Relaxed surfaces of YCu2Te3 (C2/m)

Miller indices refer to the conventional cell with roughly a = 21.6 Å, b = 4.1 Å, c = 7.7 Å, beta = 100.5°. A slab's termination, or an adsorbate's site, needn't be the most stable one. Unless it was free, the lattice is the bulk crystal's, which may come from another functional.

A (20-1) slab (8 Cu, 12 Te and 4 Y atoms), relaxed in RPBE:
24
Lattice="4.1983 0 0 2.0992 12.1609 0 0 0 26.5626" pbc="T T F"
Te 4.198 11.569 7.619
Te 4.198 7.041 7.998
Y 2.099 9.444 8.083
Te 4.198 2.839 8.655
Cu 2.099 1.418 9.473
Cu 2.099 7.03 9.766
Cu 4.198 5.188 9.878
Cu 4.198 10.802 10.158
Te 2.099 9.4 11.033
Y 4.198 2.745 11.691
Te 2.099 5.175 11.651
Te 2.099 0.587 11.979
Te 4.198 7.87 14.584
Te 4.198 3.282 14.912
Y 2.099 5.712 14.872
Te 2.099 11.218 15.529
Cu 4.198 9.816 16.405
Cu 2.099 3.27 16.684
Cu 4.198 1.427 16.797
Cu 4.198 7.039 17.089
Te 2.099 5.618 17.907
Y 2.099 11.174 18.479
Te 2.099 1.416 18.564
Te 4.198 9.049 18.944

A (20-1) slab with O added as an adsorbate (16 Cu, 1 O, 24 Te and 8 Y atoms), relaxed in RPBE with the first 24 atoms held:
49
Lattice="8.3967 0 0 2.0992 12.1609 0 0 0 26.5626" pbc="T T F"
Te 4.198 11.569 6.369
Te 8.397 11.569 6.369
Te 4.198 7.041 6.748
Te 8.397 7.041 6.748
Y 2.099 9.444 6.833
Y 6.298 9.444 6.833
Te 4.198 2.839 7.405
Te 8.397 2.839 7.405
Cu 2.099 1.418 8.223
Cu 6.298 1.418 8.223
Cu 2.099 7.03 8.516
Cu 6.298 7.03 8.516
Cu 4.198 5.188 8.628
Cu 8.397 5.188 8.628
Cu 4.198 10.802 8.908
Cu 8.397 10.802 8.908
Te 2.099 9.4 9.783
Te 6.298 9.4 9.783
Y 4.198 2.745 10.441
Y 8.397 2.745 10.441
Te 2.099 5.175 10.401
Te 6.298 5.175 10.401
Te 2.099 0.587 10.729
Te 6.298 0.587 10.729
Te 4.237 7.829 13.23
Te 8.394 7.9 13.41
Y 2.099 5.731 13.579
Y 6.35 5.658 13.606
Te 4.228 3.233 13.668
Te 8.399 3.239 13.699
Te 6.067 11.144 14.546
Te 1.996 11.157 14.512
Cu 2.124 3.175 15.272
Cu 4 9.591 15.294
Cu 8.224 9.793 15.32
Cu 6.284 3.196 15.466
Cu 4.339 6.891 15.624
Cu 4.132 1.402 15.707
Cu 8.351 1.377 15.713
Cu 8.367 7.089 15.915
Te 6.342 5.558 16.657
Te 2.166 5.772 16.695
Te 6.217 1.411 17.394
Te 2.018 1.75 17.383
Y 2.14 11.094 17.529
Y 5.883 11.165 17.553
Te 3.641 8.363 17.65
Te 8.168 9.109 17.858
O 4.04 10.748 18.438

A (20-1) slab with O added as an adsorbate (16 Cu, 1 O, 24 Te and 8 Y atoms), relaxed in RPBE with the first 24 atoms held:
49
Lattice="8.3967 0 0 2.0992 12.1609 0 0 0 26.5626" pbc="T T F"
Te 4.198 11.569 6.369
Te 8.397 11.569 6.369
Te 4.198 7.041 6.748
Te 8.397 7.041 6.748
Y 2.099 9.444 6.833
Y 6.298 9.444 6.833
Te 4.198 2.839 7.405
Te 8.397 2.839 7.405
Cu 2.099 1.418 8.223
Cu 6.298 1.418 8.223
Cu 2.099 7.03 8.516
Cu 6.298 7.03 8.516
Cu 4.198 5.188 8.628
Cu 8.397 5.188 8.628
Cu 4.198 10.802 8.908
Cu 8.397 10.802 8.908
Te 2.099 9.4 9.783
Te 6.298 9.4 9.783
Y 4.198 2.745 10.441
Y 8.397 2.745 10.441
Te 2.099 5.175 10.401
Te 6.298 5.175 10.401
Te 2.099 0.587 10.729
Te 6.298 0.587 10.729
Te 4.21 7.855 13.257
Te 8.373 7.92 13.388
Y 2.062 5.744 13.562
Y 6.326 5.692 13.6
Te 4.208 3.259 13.67
Te 8.383 3.267 13.704
Te 2.113 11.191 14.485
Te 6.205 11.191 14.48
Cu 4.159 9.641 15.285
Cu 8.354 9.83 15.29
Cu 2.117 3.358 15.381
Cu 6.271 3.249 15.485
Cu 4.158 1.437 15.665
Cu 8.394 1.428 15.685
Cu 4.216 6.902 15.652
Cu 8.361 7.127 15.899
Te 2.098 5.727 16.645
Te 6.291 5.646 16.661
Te 6.268 1.425 17.389
Te 2.078 1.721 17.35
Y 2.237 11.163 17.482
Y 6.064 11.169 17.476
Te 4.099 8.607 17.726
Te 8.341 9.116 17.825
O 4.161 10.794 18.415

A (20-1) slab with O added as an adsorbate (16 Cu, 1 O, 24 Te and 8 Y atoms), relaxed in RPBE with the first 24 atoms held:
49
Lattice="8.3967 0 0 2.0992 12.1609 0 0 0 26.5626" pbc="T T F"
Te 4.198 11.569 6.369
Te 8.397 11.569 6.369
Te 4.198 7.041 6.748
Te 8.397 7.041 6.748
Y 2.099 9.444 6.833
Y 6.298 9.444 6.833
Te 4.198 2.839 7.405
Te 8.397 2.839 7.405
Cu 2.099 1.418 8.223
Cu 6.298 1.418 8.223
Cu 2.099 7.03 8.516
Cu 6.298 7.03 8.516
Cu 4.198 5.188 8.628
Cu 8.397 5.188 8.628
Cu 4.198 10.802 8.908
Cu 8.397 10.802 8.908
Te 2.099 9.4 9.783
Te 6.298 9.4 9.783
Y 4.198 2.745 10.441
Y 8.397 2.745 10.441
Te 2.099 5.175 10.401
Te 6.298 5.175 10.401
Te 2.099 0.587 10.729
Te 6.298 0.587 10.729
Te 4.131 7.699 13.378
Te 8.406 7.731 13.504
Te 8.32 3.134 13.566
Te 4.2 3.189 13.648
Y 6.278 5.568 13.669
Y 2.073 5.494 13.758
Te 6.179 11.133 14.445
Te 2.061 11.165 14.46
Cu 4.111 9.643 15.255
Cu 8.331 9.746 15.285
Cu 6.15 3.098 15.509
Cu 4.086 1.37 15.615
Cu 8.306 1.409 15.652
Cu 4.176 6.882 15.844
Cu 8.466 4.187 15.945
Cu 8.361 6.988 16.041
Te 6.258 5.462 16.794
Te 2.102 5.446 16.869
Te 1.997 1.986 17.164
Te 6.18 1.277 17.409
Y 5.981 11.142 17.435
Y 2.234 11.161 17.448
Te 4.11 8.707 17.728
Te 8.316 9.047 17.818
O 4.114 12.077 18.065

A (20-1) slab with OH added as an adsorbate (16 Cu, 1 H, 1 O, 24 Te and 8 Y atoms), relaxed in RPBE with the first 24 atoms held:
50
Lattice="8.3967 0 0 2.0992 12.1609 0 0 0 26.5626" pbc="T T F"
Te 4.198 11.569 6.369
Te 8.397 11.569 6.369
Te 4.198 7.041 6.748
Te 8.397 7.041 6.748
Y 2.099 9.444 6.833
Y 6.298 9.444 6.833
Te 4.198 2.839 7.405
Te 8.397 2.839 7.405
Cu 2.099 1.418 8.223
Cu 6.298 1.418 8.223
Cu 2.099 7.03 8.516
Cu 6.298 7.03 8.516
Cu 4.198 5.188 8.628
Cu 8.397 5.188 8.628
Cu 4.198 10.802 8.908
Cu 8.397 10.802 8.908
Te 2.099 9.4 9.783
Te 6.298 9.4 9.783
Y 4.198 2.745 10.441
Y 8.397 2.745 10.441
Te 2.099 5.175 10.401
Te 6.298 5.175 10.401
Te 2.099 0.587 10.729
Te 6.298 0.587 10.729
Te 4.156 7.883 13.478
Te 4.329 3.297 13.601
Te 8.27 3.29 13.6
Y 2.097 5.691 13.64
Te 8.459 7.927 13.593
Y 6.325 5.788 13.734
Cu 2.103 2.676 14.712
Te 2.141 11.327 14.658
Te 6.21 11.322 14.661
Cu 4.162 9.792 15.424
Cu 6.294 3.229 15.521
Cu 8.381 9.917 15.461
Cu 4.168 1.551 15.846
Cu 8.403 1.555 15.837
Cu 4.276 6.95 15.918
Cu 8.301 7.094 16.078
Te 6.307 5.539 16.782
Te 2.098 5.599 16.781
Te 2.073 2.689 17.254
Te 6.281 1.464 17.54
Y 6.097 11.138 17.622
Y 2.218 11.172 17.63
Te 4.134 8.741 17.826
Te 8.366 9.118 18.001
O 4.167 11.899 18.633
H 2.076 0.611 19.066

A (20-1) slab with OH added as an adsorbate (16 Cu, 1 H, 1 O, 24 Te and 8 Y atoms), relaxed in RPBE with the first 24 atoms held:
50
Lattice="8.3967 0 0 2.0992 12.1609 0 0 0 26.5626" pbc="T T F"
Te 4.198 11.569 6.369
Te 8.397 11.569 6.369
Te 4.198 7.041 6.748
Te 8.397 7.041 6.748
Y 2.099 9.444 6.833
Y 6.298 9.444 6.833
Te 4.198 2.839 7.405
Te 8.397 2.839 7.405
Cu 2.099 1.418 8.223
Cu 6.298 1.418 8.223
Cu 2.099 7.03 8.516
Cu 6.298 7.03 8.516
Cu 4.198 5.188 8.628
Cu 8.397 5.188 8.628
Cu 4.198 10.802 8.908
Cu 8.397 10.802 8.908
Te 2.099 9.4 9.783
Te 6.298 9.4 9.783
Y 4.198 2.745 10.441
Y 8.397 2.745 10.441
Te 2.099 5.175 10.401
Te 6.298 5.175 10.401
Te 2.099 0.587 10.729
Te 6.298 0.587 10.729
Te 4.197 7.796 13.127
Te 8.407 7.881 13.392
Y 2.105 5.7 13.624
Y 6.324 5.703 13.614
Te 4.219 3.176 13.743
Te 8.423 3.321 13.651
Te 10.19 11.399 14.19
Cu 3.843 9.905 14.609
Te 6.172 11.032 14.995
Cu 8.448 9.759 15.323
Cu 2.161 3.298 15.488
Cu 6.308 3.291 15.454
Cu 8.438 1.55 15.565
Cu 4.238 7.019 15.682
Cu 4.243 1.44 15.888
Cu 8.447 7.096 15.913
Te 6.317 5.677 16.641
Te 2.178 5.692 16.661
Te 4.581 9.335 17.055
Y 2.203 11.275 17.112
Te 2.065 1.551 17.429
Te 6.462 1.603 17.469
Te 8.697 9.09 17.875
Y 6.61 11.42 18.178
O 6.235 11.557 20.139
H 5.983 11.655 21.063

A (20-1) slab (16 Cu, 24 Te and 8 Y atoms), relaxed in RPBE with the first 24 atoms held:
48
Lattice="8.3967 0 0 2.0992 12.1609 0 0 0 26.5626" pbc="T T F"
Te 4.198 11.569 6.369
Te 8.397 11.569 6.369
Te 4.198 7.041 6.748
Te 8.397 7.041 6.748
Y 2.099 9.444 6.833
Y 6.298 9.444 6.833
Te 4.198 2.839 7.405
Te 8.397 2.839 7.405
Cu 2.099 1.418 8.223
Cu 6.298 1.418 8.223
Cu 2.099 7.03 8.516
Cu 6.298 7.03 8.516
Cu 4.198 5.188 8.628
Cu 8.397 5.188 8.628
Cu 4.198 10.802 8.908
Cu 8.397 10.802 8.908
Te 2.099 9.4 9.783
Te 6.298 9.4 9.783
Y 4.198 2.745 10.441
Y 8.397 2.745 10.441
Te 2.099 5.175 10.401
Te 6.298 5.175 10.401
Te 2.099 0.587 10.729
Te 6.298 0.587 10.729
Te 4.199 7.827 13.344
Te 8.395 7.827 13.343
Y 2.098 5.676 13.644
Y 6.297 5.674 13.64
Te 4.195 3.245 13.669
Te 8.398 3.245 13.67
Te 2.098 11.177 14.282
Te 6.3 11.177 14.282
Cu 4.199 9.777 15.153
Cu 8.398 9.772 15.155
Cu 6.294 3.221 15.445
Cu 2.099 3.23 15.454
Cu 4.215 1.391 15.551
Cu 8.382 1.39 15.551
Cu 4.197 6.992 15.855
Cu 8.396 6.998 15.854
Te 2.097 5.58 16.674
Te 6.297 5.575 16.671
Y 2.101 11.129 17.229
Y 6.297 11.13 17.229
Te 2.1 1.376 17.318
Te 6.299 1.375 17.33
Te 4.2 9.013 17.699
Te 8.396 9.013 17.698

A (20-1) slab with H added as an adsorbate (16 Cu, 1 H, 24 Te and 8 Y atoms), relaxed in RPBE with the first 30 atoms held:
49
Lattice="8.3967 0 0 2.0992 12.1609 0 0 0 26.5626" pbc="T T F"
Te 4.198 11.569 6.369
Te 8.397 11.569 6.369
Te 4.198 7.041 6.749
Te 8.397 7.041 6.749
Y 2.099 9.445 6.833
Y 6.298 9.445 6.833
Te 4.198 2.839 7.405
Te 8.397 2.839 7.405
Cu 2.099 1.419 8.223
Cu 6.298 1.419 8.223
Cu 2.099 7.031 8.516
Cu 6.298 7.031 8.516
Cu 4.198 5.188 8.628
Cu 8.397 5.188 8.628
Cu 4.198 10.802 8.908
Cu 8.397 10.802 8.908
Te 2.099 9.4 9.784
Te 6.298 9.4 9.784
Y 4.198 2.745 10.44
Y 8.397 2.745 10.44
Te 2.099 5.175 10.401
Te 6.298 5.175 10.401
Te 2.099 0.587 10.729
Te 6.298 0.587 10.729
Te 4.198 7.87 13.334
Te 8.397 7.87 13.334
Y 2.099 5.712 13.622
Y 6.298 5.712 13.622
Te 4.198 3.282 13.662
Te 8.397 3.282 13.662
Te 2.113 11.217 14.288
Te 6.322 11.219 14.291
Cu 4.206 9.843 15.168
Cu 8.419 9.809 15.166
Cu 2.119 3.181 15.375
Cu 6.296 3.251 15.422
Cu 4.227 1.432 15.556
Cu 8.404 1.434 15.555
Cu 8.364 7.1 15.827
Cu 4.575 7.274 15.842
Te 6.36 5.587 16.679
H 3.44 6.171 16.67
Te 1.82 5.44 16.751
Y 2.113 11.181 17.234
Y 6.328 11.184 17.233
Te 2.117 1.405 17.328
Te 6.32 1.432 17.338
Te 8.417 9.064 17.72
Te 4.232 9.09 17.759

A (20-1) slab with H added as an adsorbate (16 Cu, 1 H, 24 Te and 8 Y atoms), relaxed in RPBE with the first 30 atoms held:
49
Lattice="8.3967 0 0 2.0992 12.1609 0 0 0 26.5626" pbc="T T F"
Te 4.198 11.569 6.369
Te 8.397 11.569 6.369
Te 4.198 7.041 6.749
Te 8.397 7.041 6.749
Y 2.099 9.445 6.833
Y 6.298 9.445 6.833
Te 4.198 2.839 7.405
Te 8.397 2.839 7.405
Cu 2.099 1.419 8.223
Cu 6.298 1.419 8.223
Cu 2.099 7.031 8.516
Cu 6.298 7.031 8.516
Cu 4.198 5.188 8.628
Cu 8.397 5.188 8.628
Cu 4.198 10.802 8.908
Cu 8.397 10.802 8.908
Te 2.099 9.4 9.784
Te 6.298 9.4 9.784
Y 4.198 2.745 10.44
Y 8.397 2.745 10.44
Te 2.099 5.175 10.401
Te 6.298 5.175 10.401
Te 2.099 0.587 10.729
Te 6.298 0.587 10.729
Te 4.198 7.87 13.334
Te 8.397 7.87 13.334
Y 2.099 5.712 13.622
Y 6.298 5.712 13.622
Te 4.198 3.282 13.662
Te 8.397 3.282 13.662
Te 2.074 11.13 14.254
Te 6.317 11.175 14.282
Cu 8.386 9.732 15.206
Cu 4.208 9.814 15.199
Cu 7.815 1.284 15.255
Cu 4.488 1.36 15.429
Cu 2.119 3.337 15.391
Cu 6.262 3.328 15.512
Cu 8.402 7.024 15.838
Cu 4.183 7.075 15.854
Te 2.104 5.62 16.672
Te 6.281 5.654 16.675
Te 2.117 1.339 17.104
Y 2.027 11.124 17.197
Y 6.363 11.107 17.219
Te 6.296 1.415 17.427
Te 8.405 8.991 17.767
Te 4.186 9.086 17.753
H 2.285 2.149 18.577

A (20-1) slab with OH added as an adsorbate (16 Cu, 1 H, 1 O, 24 Te and 8 Y atoms), relaxed in RPBE with the first 30 atoms held:
50
Lattice="8.3967 0 0 2.0992 12.1609 0 0 0 26.5626" pbc="T T F"
Te 4.198 11.569 6.369
Te 8.397 11.569 6.369
Te 4.198 7.041 6.749
Te 8.397 7.041 6.749
Y 2.099 9.445 6.833
Y 6.298 9.445 6.833
Te 4.198 2.839 7.405
Te 8.397 2.839 7.405
Cu 2.099 1.419 8.223
Cu 6.298 1.419 8.223
Cu 2.099 7.031 8.516
Cu 6.298 7.031 8.516
Cu 4.198 5.188 8.628
Cu 8.397 5.188 8.628
Cu 4.198 10.802 8.908
Cu 8.397 10.802 8.908
Te 2.099 9.4 9.784
Te 6.298 9.4 9.784
Y 4.198 2.745 10.44
Y 8.397 2.745 10.44
Te 2.099 5.175 10.401
Te 6.298 5.175 10.401
Te 2.099 0.587 10.729
Te 6.298 0.587 10.729
Te 4.198 7.87 13.334
Te 8.397 7.87 13.334
Y 2.099 5.712 13.622
Y 6.298 5.712 13.622
Te 4.198 3.282 13.662
Te 8.397 3.282 13.662
Te 1.985 11.149 14.531
Te 6.094 11.15 14.545
Cu 2.083 2.863 15.097
Cu 8.236 9.771 15.306
Cu 6.285 3.203 15.441
Cu 4.04 9.658 15.376
Cu 4.183 1.418 15.668
Cu 8.3 1.38 15.684
Cu 4.389 6.873 15.682
Cu 8.35 7.115 15.871
Te 6.389 5.537 16.667
Te 2.13 5.912 16.802
Te 6.214 1.409 17.411
Te 2.005 1.737 17.353
Y 2.121 11.129 17.527
Y 5.96 11.275 17.522
Te 3.577 8.331 17.641
Te 8.14 9.197 17.893
O 4.089 11.031 18.838
H 4.113 10.387 19.567
